Relaxed structures from a DFT study of these cases:
- MoCl5 adsorbed on a full inhibitor layer of trimethylamine (bound by NMe3 → C3H8N* + ½ H2; 3.3 per nm²) on bare Mo(110)
- the reaction MoCl5 → MoCl4* + Cl* at a full inhibitor layer of trimethylamine (bound by NMe3 → C3H8N* + ½ H2; 3.3 per nm²) on bare Mo(110)
- MoCl5 adsorbed on a full inhibitor layer of trimethylamine (bound by NMe3 → C3H8N* + ½ H2; 3.3 per nm²), less one molecule per cell, on bare Mo(110)
- the reaction MoCl5 → MoCl4* + Cl* at a full inhibitor layer of trimethylamine (bound by NMe3 → C3H8N* + ½ H2; 3.3 per nm²), less one molecule per cell, on bare Mo(110)

They can include metastable forms and reference structures, such as a clean host or a free molecule. Learned potentials proposed many of the starting structures, and made any amorphous part.

A slab (C12Cl5H32Mo89N4, net moment 0.9 μB), relaxed in r2SCAN+rVV10 with the first 44 atoms held:
142
Lattice="12.9631 0 0 -6.1003 11.8623 0 0 0 25" pbc="T T F"
Mo 6.482 0 6
Mo 9.15 0.539 6
Mo 11.819 1.078 6
Mo 1.525 1.618 6
Mo 4.194 2.157 6
Mo 6.863 2.696 6
Mo 9.532 3.235 6
Mo -0.762 3.774 6
Mo 1.906 4.314 6
Mo 4.575 4.853 6
Mo 7.244 5.392 6
Mo -3.05 5.931 6
Mo -0.381 6.47 6
Mo 2.288 7.01 6
Mo 4.957 7.549 6
Mo 7.625 8.088 6
Mo -2.669 8.627 6
Mo 0 9.166 6
Mo 2.669 9.706 6
Mo 5.338 10.245 6
Mo -4.957 10.784 6
Mo -2.288 11.323 6
Mo 0 0 8.223
Mo 2.669 0.539 8.223
Mo 5.338 1.078 8.223
Mo 8.007 1.618 8.223
Mo 10.676 2.157 8.223
Mo 0.381 2.696 8.223
Mo 3.05 3.235 8.223
Mo 5.719 3.774 8.223
Mo 8.388 4.314 8.223
Mo -1.906 4.853 8.223
Mo 0.763 5.392 8.223
Mo 3.431 5.931 8.223
Mo 6.1 6.47 8.223
Mo 8.769 7.01 8.223
Mo -1.525 7.549 8.223
Mo 1.144 8.088 8.223
Mo 3.813 8.627 8.223
Mo 6.482 9.166 8.223
Mo -3.813 9.706 8.223
Mo -1.144 10.245 8.223
Mo 1.525 10.784 8.223
Mo 4.194 11.323 8.223
Mo 9.125 0.546 10.433
Mo 4.22 2.174 10.444
Mo -0.739 3.771 10.45
Mo -0.375 6.471 10.446
Mo 2.292 7.013 10.445
Mo 7.612 8.104 10.445
Mo 2.683 9.701 10.447
Mo 0.372 11.847 10.44
Mo 11.812 1.09 10.47
Mo 1.541 1.628 10.458
Mo 6.855 2.712 10.472
Mo 9.533 3.246 10.463
Mo 1.902 4.303 10.456
Mo 4.585 4.858 10.461
Mo 7.21 5.379 10.479
Mo -3.023 5.933 10.453
Mo 4.973 7.573 10.469
Mo -2.675 8.629 10.463
Mo -0.009 9.154 10.488
Mo 5.325 10.262 10.455
Mo -4.973 10.785 10.461
Mo -2.303 11.308 10.476
Mo 10.675 2.125 12.544
Mo 0.053 0.012 12.56
Mo 2.667 0.55 12.567
Mo 5.36 1.042 12.574
Mo 8.05 1.667 12.556
Mo 3.065 3.273 12.599
Mo 8.42 4.286 12.606
Mo -1.922 4.857 12.604
Mo 0.803 5.358 12.57
Mo 3.47 5.967 12.555
Mo 8.725 7.06 12.563
Mo 1.167 8.061 12.598
Mo 3.776 8.599 12.584
Mo 1.52 10.81 12.608
Mo 0.354 2.693 12.744
Mo 6.077 6.4 12.72
Mo -1.48 7.508 12.7
Mo 6.462 9.207 12.663
Mo -3.741 9.744 12.706
Mo -1.085 10.265 12.679
Mo 4.135 11.289 12.672
Mo 5.707 3.767 12.837
C 0.014 11.423 14.344
C 1.458 3.826 14.354
C 6.114 10.808 14.446
H 5.855 0.669 14.493
H 1.167 11.474 14.48
H 2.513 3.595 14.636
H 6.656 11.777 14.622
H 1.283 4.869 14.72
Cl 7.1 7.69 14.675
C 6.153 4.96 14.802
Cl 9.693 5.018 14.761
Mo -3.273 7.634 14.834
N 4.693 11.03 14.843
H 4.351 8.944 14.947
N 0.563 2.881 15.046
H 7.81 2.887 15.079
N 5.813 3.574 15.111
Cl -0.889 7.442 15.139
H 11.027 1.218 15.202
H 2.027 1.384 15.209
H 7.144 5.191 15.179
Cl -3.682 9.987 15.172
H 6.596 10.14 15.165
H 5.426 5.631 15.259
H -0.821 4.422 15.369
N -0.517 10.737 15.508
H 1.051 9.365 15.583
C 4.185 9.848 15.552
C 10.62 0.341 15.711
C 6.942 2.873 15.745
H 3.906 4.199 15.703
H 3.123 9.962 15.745
H 4.057 0.262 15.801
C 1.284 1.878 15.838
H 9.555 0.504 15.889
H 6.663 1.84 15.945
H 4.229 2.465 15.937
C -0.393 3.584 15.911
C 4.651 3.467 16.002
H 0.583 1.13 16.206
H -1.195 2.911 16.212
C 0.489 10.012 16.258
C -1.318 11.564 16.391
H 4.734 9.711 16.494
H 11.138 0.193 16.67
H 1.778 2.354 16.696
H 7.205 3.369 16.687
H 0.118 3.96 16.806
H 1.189 10.712 16.753
H 5.407 0.407 16.965
H 4.953 3.678 17.035
H 0.01 9.396 17.017
H -1.858 10.929 17.092
Cl 9.26 7.167 17.187

A slab (C12H32Mo88N4), relaxed in r2SCAN+rVV10 with the first 44 atoms held:
136
Lattice="12.9631 0 0 -6.1003 11.8623 0 0 0 25" pbc="T T F"
Mo 6.482 0 6
Mo 9.15 0.539 6
Mo 11.819 1.078 6
Mo 1.525 1.618 6
Mo 4.194 2.157 6
Mo 6.863 2.696 6
Mo 9.532 3.235 6
Mo -0.762 3.774 6
Mo 1.906 4.314 6
Mo 4.575 4.853 6
Mo 7.244 5.392 6
Mo -3.05 5.931 6
Mo -0.381 6.47 6
Mo 2.288 7.01 6
Mo 4.957 7.549 6
Mo 7.625 8.088 6
Mo -2.669 8.627 6
Mo 0 9.166 6
Mo 2.669 9.706 6
Mo 5.338 10.245 6
Mo -4.957 10.784 6
Mo -2.288 11.323 6
Mo 0 0 8.223
Mo 2.669 0.539 8.223
Mo 5.338 1.078 8.223
Mo 8.007 1.618 8.223
Mo 10.676 2.157 8.223
Mo 0.381 2.696 8.223
Mo 3.05 3.235 8.223
Mo 5.719 3.774 8.223
Mo 8.388 4.314 8.223
Mo -1.906 4.853 8.223
Mo 0.763 5.392 8.223
Mo 3.431 5.931 8.223
Mo 6.1 6.47 8.223
Mo 8.769 7.01 8.223
Mo -1.525 7.549 8.223
Mo 1.144 8.088 8.223
Mo 3.813 8.627 8.223
Mo 6.482 9.166 8.223
Mo -3.813 9.706 8.223
Mo -1.144 10.245 8.223
Mo 1.525 10.784 8.223
Mo 4.194 11.323 8.223
Mo 9.136 0.542 10.443
Mo 9.546 3.236 10.449
Mo -0.387 6.475 10.45
Mo 2.282 7.006 10.448
Mo 7.625 8.081 10.449
Mo 11.817 1.081 10.479
Mo 1.529 1.62 10.465
Mo 4.214 2.172 10.457
Mo 6.867 2.712 10.469
Mo -0.748 3.775 10.466
Mo 1.902 4.302 10.46
Mo 4.583 4.854 10.469
Mo 7.236 5.386 10.466
Mo 9.914 5.92 10.459
Mo 4.96 7.565 10.453
Mo -2.658 8.643 10.458
Mo 0.006 9.174 10.46
Mo 2.683 9.714 10.461
Mo 5.339 10.252 10.466
Mo -4.966 10.777 10.464
Mo -2.289 11.328 10.457
Mo 0.375 11.857 10.462
Mo 2.65 0.515 12.565
Mo 5.369 1.053 12.599
Mo 8.038 1.655 12.562
Mo 10.644 2.17 12.56
Mo 3.03 3.245 12.604
Mo 8.379 4.363 12.625
Mo -1.944 4.862 12.592
Mo 0.805 5.376 12.612
Mo 3.459 5.963 12.569
Mo 6.139 6.48 12.624
Mo 8.821 7.081 12.588
Mo -1.505 7.517 12.577
Mo 1.142 8.045 12.581
Mo 3.786 8.591 12.57
Mo 6.459 9.16 12.639
Mo -3.8 9.694 12.571
Mo 1.529 10.814 12.614
Mo -6.085 11.835 12.623
Mo -1.134 10.226 12.716
Mo 4.152 11.284 12.702
Mo 0.346 2.695 12.757
Mo 5.705 3.756 12.75
C 1.43 3.864 14.379
C 6.806 4.936 14.398
C -0.106 11.293 14.427
C 6.121 10.739 14.483
H 2.474 3.621 14.703
H 1.262 4.917 14.725
H 6.555 5.97 14.749
H 6.348 9.663 14.722
H 5.706 0.446 14.778
H 7.854 4.771 14.754
H 0.934 11.124 14.795
N 4.694 10.986 14.889
N 5.894 3.953 15.027
N -1.031 10.276 14.968
N 0.483 2.949 15.051
H 4.236 8.932 15.069
H 11.159 1.16 15.173
H 7.409 2.52 15.241
H -0.955 4.469 15.211
H 0.511 8.871 15.19
H 6.796 11.277 15.169
H -2.562 11.678 15.209
H 1.923 1.46 15.325
H 4.356 5.359 15.262
C 4.123 9.863 15.641
C 10.675 0.338 15.704
C -0.375 9.212 15.731
C -2.14 10.828 15.749
H 9.62 0.58 15.84
C 6.601 2.957 15.834
C -0.528 3.674 15.827
C 4.854 4.58 15.844
H -1.063 8.37 15.833
H 3.061 10.038 15.815
C 1.154 1.97 15.908
H -2.913 10.064 15.857
H 5.901 2.171 16.123
H -1.326 2.996 16.126
H 4.124 3.822 16.133
H 0.429 1.239 16.263
H 4.649 9.742 16.6
H 11.155 0.192 16.684
H 7.02 3.423 16.737
H -0.07 4.117 16.723
H 5.295 5.024 16.749
H -0.084 9.58 16.726
H -1.791 11.149 16.741
H 1.613 2.47 16.774

A slab (C12Cl5H32Mo89N4), relaxed in r2SCAN+rVV10 with the first 44 atoms held:
142
Lattice="12.9631 0 0 -6.1003 11.8623 0 0 0 25" pbc="T T F"
Mo 6.482 0 6
Mo 9.15 0.539 6
Mo 11.819 1.078 6
Mo 1.525 1.618 6
Mo 4.194 2.157 6
Mo 6.863 2.696 6
Mo 9.532 3.235 6
Mo -0.762 3.774 6
Mo 1.906 4.314 6
Mo 4.575 4.853 6
Mo 7.244 5.392 6
Mo -3.05 5.931 6
Mo -0.381 6.47 6
Mo 2.288 7.01 6
Mo 4.957 7.549 6
Mo 7.625 8.088 6
Mo -2.669 8.627 6
Mo 0 9.166 6
Mo 2.669 9.706 6
Mo 5.338 10.245 6
Mo -4.957 10.784 6
Mo -2.288 11.323 6
Mo 0 0 8.223
Mo 2.669 0.539 8.223
Mo 5.338 1.078 8.223
Mo 8.007 1.618 8.223
Mo 10.676 2.157 8.223
Mo 0.381 2.696 8.223
Mo 3.05 3.235 8.223
Mo 5.719 3.774 8.223
Mo 8.388 4.314 8.223
Mo -1.906 4.853 8.223
Mo 0.763 5.392 8.223
Mo 3.431 5.931 8.223
Mo 6.1 6.47 8.223
Mo 8.769 7.01 8.223
Mo -1.525 7.549 8.223
Mo 1.144 8.088 8.223
Mo 3.813 8.627 8.223
Mo 6.482 9.166 8.223
Mo -3.813 9.706 8.223
Mo -1.144 10.245 8.223
Mo 1.525 10.784 8.223
Mo 4.194 11.323 8.223
Mo 9.139 0.56 10.442
Mo 4.208 2.174 10.435
Mo -0.709 3.735 10.42
Mo 9.903 5.921 10.439
Mo 2.282 7.01 10.445
Mo 7.614 8.09 10.44
Mo 2.67 9.716 10.434
Mo 6.475 0.005 10.452
Mo 11.828 1.069 10.455
Mo 1.537 1.603 10.456
Mo 6.871 2.718 10.474
Mo 9.554 3.246 10.477
Mo 1.901 4.31 10.475
Mo 4.585 4.852 10.467
Mo 7.231 5.396 10.467
Mo -0.375 6.466 10.46
Mo 4.964 7.58 10.452
Mo -2.662 8.624 10.491
Mo -0.018 9.185 10.452
Mo 5.314 10.255 10.454
Mo -4.976 10.75 10.482
Mo -2.289 11.325 10.457
Mo -1.797 4.806 12.546
Mo 2.666 0.497 12.558
Mo 5.366 1.076 12.593
Mo 8 1.652 12.576
Mo 10.682 2.172 12.592
Mo 3.036 3.212 12.592
Mo 3.409 6.006 12.568
Mo 6.065 6.443 12.591
Mo 1.15 8.075 12.561
Mo 3.821 8.655 12.553
Mo -3.743 9.756 12.606
Mo 1.521 10.827 12.582
Mo 4.138 11.296 12.643
Mo -6.087 11.856 12.572
Mo 0.385 2.661 12.738
Mo 0.805 5.33 12.695
Mo 8.793 6.984 12.668
Mo -1.496 7.532 12.68
Mo 6.486 9.165 12.727
Mo 5.618 3.764 12.757
Mo 8.318 4.459 12.763
Mo -1.115 10.242 12.75
C -0.036 11.469 14.342
C 1.545 3.525 14.479
C 6.551 4.984 14.481
Mo 10.03 5.442 14.535
C 6.012 10.694 14.477
Cl 9.197 2.711 14.568
Cl 1.842 6.778 14.613
Cl 8.236 8.577 14.565
H 1.051 11.365 14.623
H 6.441 11.73 14.581
H 5.806 0.647 14.674
H 2.599 3.198 14.691
H 6.272 6.05 14.708
H 4.353 8.733 14.708
N 4.576 10.844 14.841
N 5.535 4.079 15.048
H 1.426 4.491 14.97
H 7.507 4.866 15.014
N 0.601 2.57 15.073
N -0.823 10.489 15.099
H 1.931 0.954 15.153
H 4.108 5.614 15.2
Cl -1.708 7.397 15.154
H -2.443 11.791 15.219
H 6.522 10.139 15.274
H 6.849 2.475 15.401
H -0.776 4.108 15.419
H 0.765 9.16 15.434
C 4.061 9.577 15.367
H 10.899 0.945 15.52
H 2.98 9.624 15.482
C 1.263 1.5 15.821
C 4.533 4.825 15.818
C 10.477 0.008 15.872
C 6.098 3.049 15.932
C -1.925 11.08 15.861
H 9.409 0.154 16.048
C -0.344 3.263 15.958
C 0.041 9.731 16.014
H 3.736 4.154 16.138
H 0.519 0.806 16.211
H 5.288 2.383 16.237
H -2.618 10.292 16.157
H -1.15 2.595 16.254
H 4.538 9.345 16.331
H -0.553 9.048 16.612
H 1.834 1.919 16.661
H 5.005 5.27 16.704
H 0.564 10.43 16.682
H 6.555 3.509 16.818
H -1.545 11.598 16.754
H 4.866 11.568 16.808
H 0.169 3.63 16.856
Cl 9.588 4.972 16.868
